Relaxed structures from a DFT study of interstitial C in SiGe (F-43m); an ordered alloy

They can include metastable forms, forms that only their symmetry keeps from distorting, and reference structures, such as a clean host or a free molecule. Many lattices were held, and may come from another functional. Learned potentials proposed many of the starting structures, and made any amorphous part.

A supercell with the defect (1 C, 108 Ge and 108 Si atoms, charge +1, net moment 1 μB), relaxed in HSE06:
217
Lattice="-0.0001 0 -16.6403 16.6402 0 0.0001 0 -16.6402 0" pbc="T T T"
Ge 0.009 -5.548 -16.626
Ge 5.542 -5.548 -16.635
Ge 11.094 -5.548 -16.637
Ge 2.775 -2.774 -16.636
Ge 8.303 -2.779 -16.631
Ge 13.883 -2.777 -16.626
Si 1.388 -15.251 -15.256
Si 6.928 -15.252 -15.255
Si 12.475 -15.246 -15.282
Si 4.158 -12.479 -15.255
Si 9.696 -12.475 -15.266
Si 15.259 -12.471 -15.265
Si 1.387 -9.704 -15.256
Si 6.927 -9.701 -15.259
Si 12.478 -9.704 -15.257
Si 9.706 -6.932 -15.253
Si 15.254 -6.933 -15.253
Si 12.485 -4.162 -15.253
Si 9.706 -1.39 -15.263
Si 4.153 -6.914 -15.234
Si 1.391 -4.153 -15.239
Si 6.919 -4.162 -15.242
Si 4.158 -1.385 -15.249
Si 15.266 -1.384 -15.244
Ge 2.772 -16.635 -13.864
Ge 8.34 -16.631 -13.888
Ge -0.002 -13.861 -13.879
Ge 5.546 -13.861 -13.865
Ge 11.1 -13.855 -13.895
Ge 2.772 -11.091 -13.869
Ge 8.315 -11.083 -13.877
Ge 13.874 -11.082 -13.879
Ge 0.009 -8.305 -13.868
Ge 5.543 -8.316 -13.868
Ge 11.094 -8.317 -13.869
Ge 8.315 -5.547 -13.867
Ge 13.87 -5.546 -13.866
Ge 11.087 -2.779 -13.879
Ge 13.836 -0.004 -13.9
Ge 2.782 -5.5 -13.82
Ge 0.015 -2.766 -13.842
Ge 5.539 -2.764 -13.849
Si 4.169 -15.263 -12.48
Si 9.727 -15.246 -12.504
Si 15.188 -15.228 -12.535
Si 1.385 -12.479 -12.481
Si 6.939 -12.475 -12.485
Si 12.468 -12.46 -12.501
Si 4.158 -9.704 -12.482
Si 9.696 -9.694 -12.486
Si 15.259 -9.696 -12.489
Si 1.391 -6.918 -12.473
Si 6.92 -6.922 -12.482
Si 12.484 -6.932 -12.482
Si 9.71 -4.167 -12.487
Si 15.256 -4.157 -12.477
Si 1.397 -1.363 -12.451
Si 6.974 -1.392 -12.509
Si 12.467 -1.388 -12.495
Si 4.147 -4.076 -12.395
Ge 16.521 -0.017 -11.172
Ge 5.647 -16.598 -11.142
Ge 2.793 -13.865 -11.095
Ge 13.834 -13.853 -11.108
Ge 8.371 -13.838 -11.122
Ge 5.547 -11.094 -11.1
Ge 11.1 -11.066 -11.106
Ge 16.638 -11.083 -11.098
Ge 2.775 -8.316 -11.094
Ge 8.303 -8.312 -11.098
Ge 13.882 -8.305 -11.097
Ge 11.087 -5.558 -11.1
Ge 0.016 -5.521 -11.085
Ge 5.54 -5.529 -11.084
Ge 8.34 -2.778 -11.099
Ge 13.838 -2.787 -11.108
Ge 11.091 0.001 -11.107
Ge 2.802 -2.614 -10.935
Si 1.141 -15.108 -9.853
Si 7.012 -15.225 -9.734
Si 12.462 -15.245 -9.716
Si 4.169 -12.479 -9.698
Si 9.728 -12.456 -9.715
Si 15.187 -12.426 -9.732
Si 1.388 -9.705 -9.71
Si 6.929 -9.704 -9.708
Si 12.475 -9.678 -9.714
Si 4.158 -6.929 -9.705
Si 9.706 -6.942 -9.71
Si 15.267 -6.923 -9.704
Si 6.975 -4.189 -9.712
Si 12.467 -4.174 -9.709
Si 1.397 -4.129 -9.683
Si 9.719 -1.391 -9.71
Si 15.197 -1.391 -9.712
Si 4.407 -1.244 -9.563
Ge 5.646 -13.817 -8.361
Ge 11.091 -13.853 -8.322
Ge 16.52 -13.788 -8.303
Ge 2.772 -11.095 -8.326
Ge 8.34 -11.073 -8.33
Ge 13.835 -11.06 -8.317
Ge 0.005 -8.32 -8.321
Ge 5.542 -8.32 -8.32
Ge 11.083 -8.319 -8.32
Ge 8.34 -5.567 -8.31
Ge 13.836 -5.579 -8.324
Ge 2.772 -5.544 -8.315
Ge 16.52 -2.85 -8.338
Ge 5.646 -2.823 -8.278
Ge 11.091 -2.787 -8.319
Ge 2.002 -0.001 -8.322
C 3.883 0 -8.316
Ge 8.348 0 -8.319
Ge 13.829 0 -8.32
Si 4.406 -15.393 -7.071
Si 1.396 -12.509 -6.957
Si 9.721 -15.25 -6.929
Si 15.196 -15.248 -6.929
Si 6.976 -12.451 -6.928
Si 12.467 -12.465 -6.932
Si 4.159 -9.711 -6.935
Si 9.706 -9.697 -6.93
Si 15.266 -9.716 -6.937
Si 12.475 -6.961 -6.926
Si 1.388 -6.936 -6.931
Si 6.928 -6.935 -6.932
Si 4.169 -4.161 -6.943
Si 9.728 -4.184 -6.926
Si 15.189 -4.214 -6.909
Si 7.011 -1.415 -6.904
Si 12.463 -1.395 -6.925
Si 1.139 -1.53 -6.789
Ge 2.8 -14.024 -5.705
Ge 0.015 -11.117 -5.554
Ge 5.54 -11.112 -5.557
Ge 16.518 -16.622 -5.469
Ge 8.34 -13.862 -5.542
Ge 13.838 -13.851 -5.533
Ge 11.087 -11.081 -5.54
Ge 2.775 -8.324 -5.546
Ge 8.302 -8.329 -5.543
Ge 13.883 -8.335 -5.543
Ge -0.001 -5.556 -5.542
Ge 11.099 -5.575 -5.535
Ge 5.547 -5.545 -5.539
Ge 2.793 -2.773 -5.548
Ge 8.37 -2.802 -5.518
Ge 13.834 -2.788 -5.533
Ge 5.646 -0.041 -5.495
Ge 11.093 -0.001 -5.533
Si 1.396 -15.278 -4.19
Si 4.148 -12.566 -4.245
Si 9.71 -12.473 -4.153
Si 15.256 -12.483 -4.163
Si 1.392 -9.721 -4.167
Si 6.918 -9.719 -4.158
Si 12.485 -9.707 -4.158
Si 4.158 -6.936 -4.158
Si 9.695 -6.947 -4.154
Si 15.26 -6.944 -4.152
Si 1.387 -4.159 -4.161
Si 6.94 -4.166 -4.154
Si 4.169 -1.379 -4.158
Si 12.468 -15.252 -4.145
Si 6.976 -15.248 -4.13
Si 12.467 -4.181 -4.14
Si 9.729 -1.395 -4.136
Si 15.187 -1.412 -4.106
Ge 0.016 -13.875 -2.798
Ge 5.541 -13.877 -2.791
Ge 11.087 -13.861 -2.762
Ge 2.782 -11.142 -2.822
Ge 8.315 -11.093 -2.773
Ge 13.871 -11.094 -2.774
Ge 0.01 -8.333 -2.772
Ge 5.542 -8.325 -2.772
Ge 11.095 -8.323 -2.772
Ge 8.316 -5.558 -2.762
Ge 13.875 -5.557 -2.763
Ge 2.772 -5.549 -2.771
Ge -0.001 -2.777 -2.765
Ge 5.548 -2.781 -2.773
Ge 2.772 -0.005 -2.775
Ge 8.341 -0.011 -2.753
Ge 13.836 -16.637 -2.74
Ge 11.1 -2.786 -2.745
Si 4.159 -15.255 -1.391
Si 9.706 -15.251 -1.377
Si 15.267 -15.256 -1.397
Si 1.392 -12.487 -1.402
Si 6.919 -12.478 -1.397
Si 12.484 -12.478 -1.388
Si 4.154 -9.728 -1.407
Si 9.706 -9.707 -1.388
Si 15.255 -9.707 -1.388
Si 1.388 -6.936 -1.384
Si 6.927 -6.94 -1.38
Si 12.479 -6.936 -1.384
Si 4.159 -4.162 -1.384
Si 9.697 -4.166 -1.373
Si 15.261 -4.168 -1.377
Si 1.388 -1.389 -1.384
Si 6.929 -1.388 -1.384
Si 12.475 -1.394 -1.359
Ge 2.775 -13.866 -0.005
Ge 8.303 -13.863 -0.008
Ge 13.882 -13.863 -0.016
Ge 0.01 -11.092 -0.015
Ge 5.543 -11.093 -0.004
Ge 11.094 -11.092 -0.003
Ge 2.777 -8.321 -0.001
Ge 8.321 -8.32 0
Ge 13.868 -8.32 0
Ge 0.005 0 0
Ge 5.542 0 0.001
Ge 11.083 0 0
